Relaxed structures: amorphous Si43Te57

A learned potential made each cell by melting and quenching, and DFT then relaxed it at 0 K.

A cell of the glass, with its volume free (Si43Te57), relaxed in r2SCAN+rVV10:
100
Lattice="15.1153 0 0 0 15.1153 0 0 0 15.1153" pbc="T T T"
Te 11.27 2.738 0.3
Si 2.51 11.359 0.29
Te 8.313 0.186 0.592
Te 1.328 5.616 0.647
Si 12.456 6.204 0.743
Te 5.513 3.321 0.916
Te 2.832 9.082 0.966
Si 0.984 14.931 1.024
Si 5.971 0.827 1.278
Si 9.543 8.499 1.288
Si 0.377 3.416 1.487
Si 7.827 4.094 1.524
Te 6.372 12.003 1.606
Si 9.233 2.226 1.703
Si 13.179 8.204 1.69
Te 13.712 0.317 1.77
Si 1.556 12.792 1.876
Si 12.132 4.303 2.076
Te 2.338 1.782 2.181
Te 11.366 9.824 2.42
Te 5.73 8.287 2.89
Te 14.588 11.819 2.936
Si 8.203 7.765 3.121
Si 14.033 3.714 3.323
Si 8.393 5.45 3.401
Si 5.312 13.146 3.576
Te 14.744 7.848 3.656
Si 3.03 12.574 3.699
Te 5.642 0.522 3.792
Si 10.523 4.523 3.754
Si 14.219 1.451 3.991
Te 9.876 2.087 4.138
Si 1.393 1.298 4.533
Si 14.028 5.651 4.731
Si 5.302 9.751 4.946
Te 2.82 10.351 4.876
Si 14.476 13.128 5.112
Te 9.229 8.723 5.226
Te 6.605 11.901 5.333
Te 2.631 4.92 5.421
Te 1.822 14.056 5.502
Te 12.938 15.071 5.591
Te 7.344 5.042 5.68
Te 11.727 5.368 5.798
Si 2.297 2.58 6.28
Si 0.507 5.822 6.492
Te 14.26 11.062 6.536
Si 7.64 7.383 6.679
Te 5.416 8.48 7.124
Te 9.34 14.954 7.142
Te 4.601 2.472 7.287
Te 1.03 8.126 7.309
Te 4.953 14.82 7.562
Te 0.377 2.194 7.906
Te 10.663 10.56 8.192
Si 0.154 4.633 8.467
Si 7.254 14.597 8.542
Si 12.941 11.55 8.662
Te 8.56 6.911 9.022
Te 7.793 3.32 9.135
Te 7.07 12.195 9.3
Te 12.918 13.997 9.305
Si 10.43 14.196 9.314
Te 12.916 4.777 9.38
Te 12.586 7.52 9.351
Te 3.052 9.929 9.724
Si 9.535 12.106 9.82
Si 1.486 7.869 9.942
Te 1.903 5.351 10.131
Si 7.68 1.035 10.221
Te 7.35 8.846 10.702
Si 14.466 8.325 10.847
Te 13.997 10.825 10.84
Te 9.921 0.529 11.305
Si 6.934 3.678 11.514
Te 5.89 1.409 11.92
Te 1.892 0.634 12.076
Te 5.182 5.352 12.101
Si 3.022 10.269 12.212
Te 10.009 11.791 12.267
Si 9.143 9.426 12.48
Te 9.122 3.937 12.736
Te 10.9 7.622 12.684
Te 2.298 7.821 12.793
Te 5.319 11.219 12.78
Te 13.747 3.908 12.908
Si 14.838 7.901 13.2
Te 1.339 11.875 13.165
Te 2.449 2.988 13.515
Te 13.436 13.906 13.765
Si 0.228 0.278 13.939
Te 6.544 6.858 14.033
Si 0.102 2.543 14.431
Si 14.287 5.901 14.356
Si 8.471 5.32 14.733
Te 8.068 9.773 14.797
Te 4.231 14.857 14.847
Te 14.034 9.632 14.859
Si 10.329 6.788 14.996
Si 4.593 12.33 14.974

A cell of the glass, with its volume free (Si43Te57), relaxed in r2SCAN+rVV10:
100
Lattice="14.8489 0 0 0 14.8489 0 0 0 14.8489" pbc="T T T"
Si 1.65 2.381 0.001
Te 4.125 2.811 0.281
Te 10.204 7.628 0.256
Te 3.744 9.175 0.402
Si 3.825 6.669 0.49
Te 7.689 2.427 0.615
Te 0.222 4.322 0.636
Te 11.83 0.939 0.712
Te 0.89 0.203 0.999
Si 10.234 2.849 1.056
Si 1.36 9.008 1.163
Te 6.841 10.86 1.385
Te 0.528 11.241 1.823
Si 9.346 11.13 2.056
Te 4.69 5.91 2.758
Te 0.888 7.399 3.049
Si 11.413 14.802 2.976
Te 9.353 13.418 3.163
Te 6.51 1.937 3.323
Si 0.232 0.686 3.363
Te 10.352 3.88 3.361
Te 9.064 7.376 3.672
Te 14.054 2.921 3.772
Te 2.384 11.148 3.903
Te 13.462 13.666 3.899
Si 10.019 9.722 3.952
Te 12.586 9.723 4.081
Si 10.503 1.586 4.453
Si 4.469 7.686 4.628
Te 5.826 9.806 4.55
Si 2.176 8.689 4.75
Te 2.259 0.417 4.788
Si 8.214 1.419 5.117
Te 13.414 6.088 5.345
Te 6.581 14.383 5.594
Te 2.471 4.184 5.928
Te 9.121 11.04 5.933
Si 8.248 7.134 6.025
Te 5.899 6.038 6.09
Si 13.276 8.433 6.249
Si 13.827 2.422 6.271
Si 7.43 9.275 6.418
Si 11.652 1.477 6.508
Si 1.336 1.969 6.555
Si 0.862 8.94 6.723
Te 8.045 3.107 7.009
Te 3.567 12.172 6.976
Te 11.134 13.94 7.039
Si 13.469 4.522 7.315
Te 14.598 12.716 7.559
Si 9.931 6.577 7.674
Si 1.521 10.953 7.882
Si 10.302 2.66 8.086
Te 11.477 8.638 8.054
Si 2.366 5.227 8.213
Si 11.339 4.756 8.328
Te 2.424 7.736 8.339
Te 7.084 13.62 8.318
Te 2.571 1.153 8.596
Si 5.447 11.702 8.575
Te 6.427 9.371 8.694
Si 0.773 14.35 9.203
Te 0.187 4.639 9.304
Te 4.549 4.562 9.399
Te 8.178 6.185 9.499
Si 11.6 14.499 9.464
Te 13.675 1.008 9.832
Te 9.934 1.376 10.24
Si 1.553 10.862 10.24
Te 11.974 5.417 10.702
Te 14.214 9.678 10.684
Te 11.064 12.382 10.694
Si 4.854 11.738 10.831
Si 1.619 13.105 11.023
Te 5.288 0.772 11.296
Si 9.815 6.514 11.383
Te 10.239 9.007 11.393
Te 3.475 9.728 11.414
Te 7.168 11.584 11.737
Te 7.34 3.496 11.796
Si 3.838 13.585 11.84
Si 4.318 4.776 11.934
Te 2.08 5.987 11.991
Si 13.108 11.586 11.951
Te 1.535 1.917 12.381
Si 3.985 2.54 12.572
Te 6.639 8.125 12.712
Te 14.747 13.25 12.841
Si 9.391 5.767 13.614
Si 8.949 9.207 13.575
Si 5.45 6.026 13.699
Te 11.134 3.97 13.852
Si 7.355 4.67 13.958
Si 6.727 12.363 14.115
Te 8.951 13.609 14.088
Te 14.73 7.927 14.312
Te 12.34 11.042 14.343
Te 4.313 13.162 14.336
Si 1.67 6.108 14.445
Si 9.834 11.254 14.598

A cell of the glass, with its volume free (Si43Te57), relaxed in r2SCAN+rVV10:
100
Lattice="15.0007 0 0 0 15.0007 0 0 0 15.0007" pbc="T T T"
Si 10.355 9.7 0.041
Si 13.844 7.257 0.17
Te 9.579 3.333 0.389
Si 1.288 4.282 0.6
Si 12.959 14.371 0.63
Te 5.316 3.775 1.106
Te 7.053 8.286 1.135
Te 0.953 8.196 1.177
Te 10.353 14.249 1.442
Si 4.913 11.75 1.654
Te 13.892 12.154 1.746
Te 12.216 6.298 1.832
Te 3.162 13.566 1.988
Si 10.582 1.776 2.053
Te 1.659 2.21 2.05
Si 1.139 5.905 2.291
Te 4.086 9.464 2.461
Te 10.61 10.137 2.564
Te 7.172 12.287 2.664
Te 12.963 1.993 2.895
Si 3.627 3.442 2.964
Si 8.466 8.897 3.16
Si 14.116 6.088 3.475
Te 2.915 5.633 4.079
Te 6.73 5.933 4.086
Te 9.354 6.753 4.121
Te 11.168 13.525 4.121
Te 9.257 2.179 4.164
Si 7.129 10.432 4.425
Si 2.828 13.691 4.508
Te 5.153 2.269 4.613
Si 11.447 1.018 4.693
Si 4.821 10.064 4.796
Te 0.348 14.216 4.785
Te 14.204 8.138 4.954
Te 13.799 4.347 5.265
Si 4.053 0.282 5.708
Si 3.495 11.78 5.737
Te 6.24 14.063 6.038
Te 4.263 8.152 6.33
Te 6.814 4.731 6.594
Te 8.371 10.774 6.618
Si 14.244 6.336 6.734
Te 1.298 10.772 6.778
Te 12.409 1.573 6.931
Te 12.444 12.341 6.94
Si 14.92 13.053 6.962
Si 4.878 12.498 7.446
Si 3.462 0.559 8.006
Te 1.424 6.354 8.029
Te 8.3 6.578 7.978
Si 11.687 14.501 8.116
Si 6.413 10.973 8.244
Te 9.219 14.106 8.406
Si 5.183 9.026 8.514
Te 1.224 1.547 8.59
Te 5.364 2.067 8.636
Te 12.609 6.232 8.693
Si 0.259 14.242 9.018
Si 3.766 13.548 9.182
Si 6.376 7.256 9.431
Si 1.53 10.623 9.412
Te 9.428 3.062 9.742
Si 14.748 7.051 9.759
Te 14.301 9.577 9.916
Si 13.118 14.571 9.946
Te 4.717 5.454 9.989
Si 1.761 12.825 10.158
Si 8.567 0.759 10.262
Te 3.449 9.335 10.372
Si 6.235 0.812 10.631
Te 7.096 11.756 10.574
Te 13.236 1.881 10.878
Si 5.391 13.63 10.856
Te 12.26 12.675 11.316
Si 10.827 2.201 11.681
Te 7.281 7.865 11.718
Te 0.744 5.984 11.806
Si 5.701 5.964 12.248
Te 3.193 3.053 12.37
Te 9.504 0.238 12.541
Te 11.535 5.772 12.462
Si 2.057 12.921 12.535
Si 5.51 2.023 12.555
Te 7.087 3.966 13.024
Si 4.4 13.393 13.001
Te 0.501 14.701 13.353
Si 11.358 3.485 13.55
Si 13.879 5.647 13.469
Si 13.375 13.264 13.509
Te 1.546 10.649 13.596
Te 9.65 11.52 13.667
Te 4.016 6.831 13.904
Te 12.695 9.201 13.877
Te 5.355 11.333 14.171
Te 5.295 0.318 14.44
Si 14.221 11.305 14.416
Te 13.852 3.335 14.467
Si 3.413 4.448 14.557
Te 9.325 7.368 14.834

A cell of the glass, with its volume free (Si43Te57), relaxed in r2SCAN+rVV10:
100
Lattice="15.0747 0 0 0 15.0747 0 0 0 15.0747" pbc="T T T"
Te 13.034 5.397 0.037
Si 0.109 6.667 0.396
Te 5.881 7.375 0.582
Te 10.296 12.385 0.567
Te 1.256 10.304 1.071
Te 7.049 0.935 1.24
Te 9.74 3.996 1.275
Si 11.632 14.387 1.349
Te 14.548 2.46 1.411
Te 3.453 15.032 1.367
Te 9.673 8.54 1.638
Te 13.992 13.58 1.84
Te 5.137 11.833 1.998
Si 8.991 1.973 2.482
Si 13.556 4.554 2.473
Si 7.42 8.095 2.578
Si 14.843 6.554 2.725
Te 13.483 8.751 2.743
Si 5.365 0.358 3.022
Si 14.764 0.573 3.073
Si 2.001 0.547 3.331
Te 10.674 0.308 3.435
Si 6.372 10.07 3.366
Te 11.447 4.295 3.723
Te 2.507 2.994 3.804
Si 5.139 13.324 4.09
Te 5.322 5.75 4.468
Te 1.585 6.871 4.473
Si 4.66 2.002 4.603
Te 7.872 6.761 4.616
Te 4.253 9.696 4.687
Te 8.242 11.119 4.684
Te 8.487 2.754 4.846
Si 13.668 9.47 5.132
Si 6.202 3.558 5.298
Te 14.405 11.874 5.349
Te 2.844 14.055 5.317
Te 13.999 0.95 5.43
Te 13.899 3.725 5.459
Si 6.432 12.396 5.883
Te 11.363 9.293 6.119
Si 0.132 8.009 6.192
Si 3.984 1.072 6.629
Te 7.888 14.283 6.755
Te 5.206 8.753 7.087
Te 10.507 5.355 7.524
Te 13.876 6.342 7.51
Si 6.545 3.468 7.641
Si 5.594 11.134 7.719
Te 10.188 1.645 7.765
Te 2.213 2.476 7.796
Si 13.755 12.077 7.804
Te 11.452 13.13 7.855
Te 1.374 9.322 7.978
Si 12.496 8.401 8.19
Si 5.505 1.481 8.428
Si 8.789 3.677 8.409
Te 5.271 5.475 8.481
Te 0.428 13.768 8.517
Te 3.6 12.401 8.677
Si 14.172 10.004 8.924
Si 6.898 14.827 9.024
Si 10.849 7.134 9.305
Te 14.009 0.682 9.699
Si 3.821 2.256 9.833
Te 8.483 7.902 9.831
Te 7.049 11.16 9.805
Si 5.575 13.198 10.019
Si 11.98 14.32 10.033
Si 10.452 1.027 10.171
Si 4.233 4.496 10.571
Te 1.896 5.513 10.595
Si 8.317 0.352 10.813
Si 8.793 3.909 10.75
Te 10.809 10.63 10.958
Te 2.727 0.456 11.252
Te 12.395 6.661 11.29
Si 14.533 10.075 11.272
Te 11.088 3.109 11.487
Si 8.021 6.018 11.48
Te 7.076 2.357 11.807
Si 12.039 12.723 11.786
Si 12.538 9.11 12.007
Si 5.719 5.638 12.126
Te 4.777 7.977 12.129
Te 4.901 14.154 12.29
Te 14.472 12.358 12.378
Si 2.41 7.113 12.481
Te 8.332 13.607 12.537
Si 1.121 9.111 12.664
Te 9.393 6.57 13.535
Si 10.696 13.638 13.5
Te 2.694 10.8 13.74
Te 7.386 10.537 13.808
Te 11.49 0.797 14.376
Te 6.031 4.735 14.523
Te 12.477 9.355 14.479
Si 14.95 8.83 14.648
Te 2.342 5.832 14.696
Si 8.127 8.428 14.657

A cell of the glass, with its volume free (Si43Te57), relaxed in r2SCAN+rVV10:
100
Lattice="14.9021 0 0 0 14.9021 0 0 0 14.9021" pbc="T T T"
Si 14.178 3.733 0.02
Te 12.665 7.297 0.027
Te 1.267 10.019 0.144
Te 13.289 13.621 0.083
Te 2.402 13.764 0.168
Te 9.803 3.967 0.275
Te 5.629 0.069 0.435
Si 9.091 6.349 0.798
Si 6.315 2.446 0.871
Si 6.996 7.477 0.855
Si 8.105 9.534 1.009
Si 0.41 12.422 0.95
Te 4.364 3.898 1.453
Te 7.783 11.919 1.682
Te 9.289 0.455 2.121
Te 10.686 11.306 2.561
Te 13.315 9.86 2.674
Te 5.436 7.067 2.8
Si 7.348 1.878 2.886
Te 10.376 6.853 2.935
Si 9.354 9.171 2.913
Te 1.474 2.141 3.448
Te 0.963 12.843 3.399
Te 12.059 3.352 3.545
Te 1.335 6.28 3.469
Te 4.204 11.145 3.546
Si 3.966 2.742 3.699
Te 5.393 0.649 4.007
Si 5.668 9.166 4.242
Te 12.539 14.465 4.218
Te 8.068 3.75 4.443
Si 10.134 0.263 4.485
Si 14.337 11.149 4.521
Si 0.791 4.158 4.738
Te 8.011 9.577 5.039
Si 10.179 2.546 5.068
Si 13.432 4.34 5.419
Te 8.422 13.581 5.383
Si 0.498 7.368 5.576
Te 4.503 4.27 5.671
Te 12.9 6.831 5.673
Si 2.974 10.627 5.723
Si 0.783 9.723 5.788
Si 12.865 12.463 5.77
Te 2.324 14.766 6.004
Te 11.046 10.741 6.173
Te 4.34 8.541 6.329
Si 2.186 4.077 6.59
Si 2.806 12.548 7.261
Si 10.683 2.833 7.353
Te 13.178 3.032 7.583
Te 1.392 6.221 7.729
Te 13.731 13.622 7.811
Si 8.29 14.263 7.803
Te 1.949 1.941 8.018
Te 9.812 6.903 8.037
Te 0.067 9.736 8.213
Te 6.481 10.902 8.189
Te 5.963 0.219 8.312
Te 7.092 3.97 8.529
Si 0.757 12.141 8.51
Si 4.842 12.823 8.485
Te 10.231 0.711 8.721
Si 9.575 4.445 8.677
Te 10.602 10.938 8.894
Si 8.447 12.251 9.008
Te 4.43 6.402 9.972
Te 8.404 7.569 10.378
Si 6.738 5.455 10.495
Te 12.442 7.528 10.654
Si 4.378 12.805 10.748
Si 0.59 12.487 10.844
Te 0.965 4.282 10.87
Te 10.298 4.067 11.109
Te 14.804 14.89 11.091
Te 2.44 9.137 11.367
Te 3.759 0.235 11.539
Te 8.623 12.558 11.505
Si 2.592 11.635 11.632
Si 10.412 6.516 11.74
Si 3.059 5.235 11.825
Te 13.644 11.023 11.759
Si 6.195 12.699 12.221
Te 8.026 1.421 12.308
Te 4.532 3.366 12.571
Si 13.909 7.222 12.72
Si 0.287 9.249 12.666
Si 6.532 4.872 12.759
Si 5.959 0.031 12.866
Si 0.077 5.156 13.141
Te 5.973 7.25 13.442
Te 12.554 2.213 13.453
Si 14.404 0.546 13.559
Te 9.553 9.743 13.832
Si 3.013 11.632 13.914
Si 7.676 3.267 14.022
Te 2.25 6.293 13.989
Si 10.327 7.367 13.982
Te 5.48 11.064 14.079
Te 1.274 2.037 14.487

A cell of the glass, with its volume free (Si43Te57), relaxed in r2SCAN+rVV10:
100
Lattice="14.9161 0 0 0 14.9161 0 0 0 14.9161" pbc="T T T"
Si 1.932 14.26 0.017
Te 10.85 13.514 0.308
Te 1.951 1.845 0.4
Te 6.91 4.762 0.718
Si 10.843 10.926 0.689
Te 5.147 0.657 0.84
Si 13.859 7.992 0.814
Si 7.46 14.538 0.936
Si 5.722 9.212 1.119
Te 12.002 6.358 1.447
Te 1.197 7.005 1.425
Te 9.094 1.458 1.526
Te 7.995 8.351 1.688
Te 13.125 10.284 1.777
Te 2.28 10.66 1.778
Te 13.201 2.509 1.906
Si 2.325 13.146 2.038
Si 8.992 10.668 2.226
Te 4.052 4.554 2.39
Si 0.497 1.432 2.453
Si 7.464 3.187 2.499
Si 7.692 12.685 2.495
Si 5.264 2.333 2.792
Te 14.862 13.853 2.815
Si 4.516 10.113 2.943
Si 13.353 4.804 2.991
Si 0.521 5.755 3.514
Si 5.702 12.101 3.718
Si 3.865 13.666 3.726
Si 3.911 1.057 4.245
Si 2.246 4.29 4.208
Te 8.91 14.184 4.237
Si 1.737 2.027 4.316
Te 4.228 8.028 4.346
Te 9.945 10.002 4.433
Te 8.62 4.028 4.588
Te 12.268 4.364 5.223
Te 0.054 7.557 5.19
Te 5.982 4.396 5.755
Te 2.651 12.626 5.762
Te 8.014 8.19 6.008
Si 6.401 11.937 6.036
Te 0.343 1.376 6.321
Si 8.514 12.907 6.36
Si 4.404 0.824 6.493
Te 2.935 4.983 6.514
Si 13.329 6.222 6.556
Si 4.775 13.459 6.883
Te 3.972 8.784 7.02
Si 6.304 9.788 7.092
Te 10.406 11.489 7.234
Te 11.753 8.016 7.376
Te 6.217 2.247 7.524
Si 7.155 6.119 7.496
Si 2.403 1.143 7.76
Te 8.464 14.595 8.314
Te 9.21 4.948 8.439
Te 14.197 4.883 8.541
Te 12.449 14.522 8.676
Te 13.877 8.923 8.892
Si 10.349 13.157 9.147
Te 2.595 3.21 9.228
Te 0.947 12.231 9.333
Si 6.803 9.57 9.395
Te 4.792 13.995 9.377
Si 2.305 14.361 9.362
Te 5.616 5.51 9.618
Te 9.208 9.084 10.046
Si 13.767 6.754 10.179
Si 13.873 13.394 10.376
Te 11.642 2.637 10.521
Si 7.904 4.735 10.642
Si 5.596 7.924 10.553
Te 3.203 8.711 10.693
Te 5.877 11.326 10.948
Te 11.515 6.634 11.309
Si 10.381 12.603 11.441
Te 7.59 2.32 11.504
Te 2.58 6.114 11.543
Si 2.17 0.166 11.563
Te 12.699 11.643 11.739
Te 3.504 2.234 11.775
Te 14.574 0.329 12.057
Si 0.182 6.598 12.096
Si 9.259 10.578 12.11
Si 10.005 1.846 12.312
Si 12.131 4.386 12.283
Si 6.457 7.892 12.746
Te 8.246 6.083 12.803
Si 7.089 10.173 12.856
Si 9.911 14.363 12.949
Te 3.19 13.289 12.995
Te 14.522 4.396 13.14
Te 7.418 14.179 13.295
Te 14.628 8.719 13.399
Te 10.796 9.307 13.675
Te 10.655 3.501 14.134
Te 4.581 7.598 14.445
Te 14.365 13.84 14.691
Te 6.022 11.376 14.784
